Relaxed crystal structures

Sc2Ti3Si4 (P21/c), relaxed in r2SCAN:
{"group": "P2_1/c", "cell": {"a": 6.86, "b": 6.848, "c": 6.65, "beta": 108.85}, "sites": [["Sc", "4e", 0.3095, 0.1704, 0.4326], ["Ti", "2a", 0, 0, 0], ["Ti", "4e", 0.2461, 0.6802, 0.2521], ["Si", "4e", 0.0098, 0.1252, 0.6311], ["Si", "4e", 0.4194, 0.5336, 0.6358]]}

Pr2Dy3Si4 (P21/c), relaxed in r2SCAN:
{"group": "P2_1/c", "cell": {"a": 7.762, "b": 7.821, "c": 7.539, "beta": 106.69}, "sites": [["Pr", "4e", 0.3011, 0.1774, 0.4163], ["Dy", "2a", 0, 0, 0], ["Dy", "4e", 0.2547, 0.6806, 0.2458], ["Si", "4e", 0.0057, 0.1189, 0.6238], ["Si", "4e", 0.4211, 0.5311, 0.6191]]}

Nd2Ta3Si4 (P21/c), relaxed in r2SCAN:
{"group": "P2_1/c", "cell": {"a": 7.114, "b": 7.124, "c": 6.989, "beta": 108.84}, "sites": [["Nd", "4e", 0.3151, 0.1671, 0.4359], ["Ta", "2a", 0, 0, 0], ["Ta", "4e", 0.2391, 0.6739, 0.2516], ["Si", "4e", 0.0032, 0.1257, 0.6276], ["Si", "4e", 0.4107, 0.5416, 0.6258]]}

Y2Zr3Si4 (P21/c), relaxed in r2SCAN:
{"group": "P2_1/c", "cell": {"a": 7.324, "b": 7.332, "c": 7.116, "beta": 107.92}, "sites": [["Y", "4e", 0.3068, 0.1729, 0.4246], ["Zr", "2a", 0, 0, 0], ["Zr", "4e", 0.2473, 0.6809, 0.2503], ["Si", "4e", 0.0074, 0.1216, 0.6267], ["Si", "4e", 0.4184, 0.5317, 0.6275]]}

Tm2Mo3Si4 (P21/c), relaxed in r2SCAN:
{"group": "P2_1/c", "cell": {"a": 6.798, "b": 6.86, "c": 6.673, "beta": 108.84}, "sites": [["Tm", "4e", 0.3084, 0.1706, 0.4378], ["Mo", "2a", 0, 0, 0], ["Mo", "4e", 0.2518, 0.6631, 0.2515], ["Si", "4e", 0.0038, 0.6311, 0.872], ["Si", "4e", 0.4113, 0.5435, 0.6334]]}

Sc2V3Si4 (P21/c), relaxed in r2SCAN:
{"group": "P2_1/c", "cell": {"a": 6.608, "b": 6.601, "c": 6.487, "beta": 109.39}, "sites": [["Sc", "4e", 0.3123, 0.1687, 0.4396], ["V", "2a", 0, 0, 0], ["V", "4e", 0.2438, 0.6753, 0.2529], ["Si", "4e", 0.0059, 0.1285, 0.6311], ["Si", "4e", 0.4167, 0.5386, 0.6362]]}

La2Zr3Si4 (P21/c), relaxed in r2SCAN:
{"group": "P2_1/c", "cell": {"a": 7.506, "b": 7.521, "c": 7.305, "beta": 108.27}, "sites": [["La", "4e", 0.3122, 0.1677, 0.4283], ["Zr", "2a", 0, 0, 0], ["Zr", "4e", 0.2426, 0.6762, 0.2485], ["Si", "4e", 0.0034, 0.1228, 0.6288], ["Si", "4e", 0.4144, 0.5375, 0.6206]]}
